Relaxed crystal structures

ZrNb2N3 (P63/mmc), relaxed in r2SCAN:
{"group": "P6_3/mmc", "cell": {"a": 3.044, "c": 16.707}, "sites": [["Zr", "2a", 0, 0, 0], ["Nb", "4f", "1/3", "2/3", 0.6646], ["N", "4f", "1/3", "2/3", 0.0854], ["N", "2c", "1/3", "2/3", 0.25]]}

U2ZrN3 (P-3m1), relaxed in r2SCAN:
{"group": "P-3m1", "cell": {"a": 3.326, "c": 8.634}, "sites": [["Zr", "1a", 0, 0, 0], ["U", "2d", "1/3", "2/3", 0.3267], ["N", "1b", 0, 0, 0.5], ["N", "2d", "1/3", "2/3", 0.8519]]}

Th2ZrN3 (P-3m1), relaxed in r2SCAN:
{"group": "P-3m1", "cell": {"a": 3.475, "c": 8.787}, "sites": [["Zr", "1a", 0, 0, 0], ["Th", "2d", "1/3", "2/3", 0.324], ["N", "1b", 0, 0, 0.5], ["N", "2d", "1/3", "2/3", 0.8622]]}

Pa2ZrN3 (P-3m1), relaxed in r2SCAN:
{"group": "P-3m1", "cell": {"a": 3.383, "c": 8.491}, "sites": [["Zr", "1a", 0, 0, 0], ["Pa", "2d", "1/3", "2/3", 0.3267], ["N", "1b", 0, 0, 0.5], ["N", "2d", "1/3", "2/3", 0.8496]]}

Zr2Nb3N6 (P63/mcm), relaxed in r2SCAN:
{"group": "P6_3/mcm", "cell": {"a": 5.309, "c": 10.623}, "sites": [["Zr", "4d", "1/3", "2/3", 0], ["Nb", "6g", 0.6802, 0, 0.25], ["N", "12k", 0.3465, 0, 0.1281]]}

Pa3Zr2N5 (R-3m), relaxed in r2SCAN:
{"group": "R-3m", "cell": {"a": 3.353, "c": 42.521}, "sites": [["Pa", "3a", 0, 0, 0], ["Pa", "6c", 0, 0, 0.4037], ["Zr", "6c", 0, 0, 0.1973], ["N", "6c", 0, 0, 0.2982], ["N", "6c", 0, 0, 0.1066], ["N", "3b", 0, 0, 0.5]]}

Ce2ZrN3 (P-3m1), relaxed in r2SCAN:
{"group": "P-3m1", "cell": {"a": 3.409, "c": 8.681}, "sites": [["Zr", "1a", 0, 0, 0], ["Ce", "2d", "1/3", "2/3", 0.3271], ["N", "1b", 0, 0, 0.5], ["N", "2d", "1/3", "2/3", 0.8595]]}

Pa2ZrN3 (P63/mmc), relaxed in r2SCAN:
{"group": "P6_3/mmc", "cell": {"a": 3.376, "c": 17.13}, "sites": [["Zr", "2b", 0, 0, 0.25], ["Pa", "4f", "1/3", "2/3", 0.0854], ["N", "2a", 0, 0, 0], ["N", "4f", "1/3", "2/3", 0.6709]]}

Pa2ZrN3 (Immm), relaxed in r2SCAN:
{"group": "Immm", "cell": {"a": 4.12, "b": 3.37, "c": 12.898}, "sites": [["Zr", "2a", 0, 0, 0], ["Pa", "4i", 0, 0, 0.348], ["N", "4i", 0, 0, 0.1751], ["N", "2b", 0.5, 0, 0]]}

Pa2ZrN3 (P-3m1), relaxed in r2SCAN:
{"group": "P-3m1", "cell": {"a": 3.381, "c": 17.003}, "sites": [["Pa", "1a", 0, 0, 0], ["Pa", "2d", "1/3", "2/3", 0.1737], ["Pa", "1b", 0, 0, 0.5], ["Zr", "2d", "1/3", "2/3", 0.6622], ["N", "2d", "1/3", "2/3", 0.9132], ["N", "2c", 0, 0, 0.2619], ["N", "2d", "1/3", "2/3", 0.4117]]}
